Relaxed structures: P42/mnm MoO2(100) on Fm-3m ZrN(100)

5 cells of MoO2(100) on 6 of ZrN(100), with [01-2] along [01-3]; the film is strained by −0.5% and −4.8% in the plane and +3.3% along its normal. The learned potential PET-MAD placed the film on the substrate, for up to three pairs of terminations. DFT then relaxed up to 6 Å on each side of the interface, with the rest of the substrate held and the rest of the film rigid, and the same atoms of each slab alone.

The strained slab of P42/mnm MoO2(100) alone (25 Mo and 50 O atoms), relaxed in r2SCAN+rVV10:
75
Lattice="3.2387 6.4773 0 -6.4773 6.4773 0 0 0 25.92" pbc="T T F"
O -1.379 1.648 6.722
O -2.017 4.279 6.699
O -3.354 9.429 6.679
O 2.612 5.612 6.776
O -2.554 6.874 6.797
Mo -2.118 2.877 8.006
Mo -3.403 8.083 8.041
Mo -4.037 10.628 8.007
Mo -2.697 5.445 8.062
Mo 1.828 6.79 8.086
O -3.7 3.844 8.654
O 0.884 5.15 8.698
O -4.289 6.421 8.697
O 0.204 7.725 8.681
O -5.017 9.029 8.652
O -1.017 3.209 9.447
O -2.271 8.397 9.437
O -2.939 10.975 9.431
O -0.259 0.636 9.476
O -1.579 5.826 9.464
Mo 0.51 2.332 10.468
Mo -0.096 4.734 10.471
Mo -5.274 6.023 10.467
Mo -0.768 7.457 10.47
Mo -1.413 10.031 10.47
O 0.649 6.397 11.42
O -4.545 7.69 11.399
O 0.02 9.005 11.437
O 1.351 3.823 11.455
O -3.844 5.101 11.458
O -0.622 1.894 11.948
O -1.924 7.069 11.939
O -3.217 12.233 11.945
O -1.271 4.461 11.954
O -2.565 9.654 11.954
Mo -2.033 2.893 12.976
Mo -2.68 5.484 12.976
Mo 1.854 6.779 12.976
Mo -3.328 8.075 12.976
Mo -3.976 10.666 12.976
O -3.395 3.916 14.058
O 1.139 5.211 14.058
O -4.042 6.507 14.058
O 0.492 7.802 14.058
O -4.69 9.098 14.058
O -0.167 0.685 14.469
O -0.815 3.276 14.469
O -1.463 5.867 14.469
O -2.11 8.458 14.469
O -2.758 11.048 14.469
Mo 0.572 2.256 15.478
Mo -0.076 4.847 15.478
Mo -5.257 6.142 15.478
Mo -0.723 7.438 15.478
Mo -1.371 10.029 15.478
O 1.294 3.826 16.614
O -3.888 5.122 16.614
O 0.646 6.417 16.614
O -4.536 7.712 16.614
O -0.002 9.008 16.614
O -0.578 1.89 17.117
O -1.226 4.481 17.117
O -1.873 7.072 17.117
O -2.521 9.663 17.117
O -3.169 12.254 17.117
Mo -2.035 2.887 17.977
Mo -2.683 5.478 17.977
Mo 1.851 6.773 17.977
Mo -3.331 8.069 17.977
Mo -3.979 10.66 17.977
O -2.566 4.136 19.322
O 1.969 5.431 19.322
O -3.213 6.727 19.322
O 1.321 8.022 19.322
O -3.861 9.318 19.322
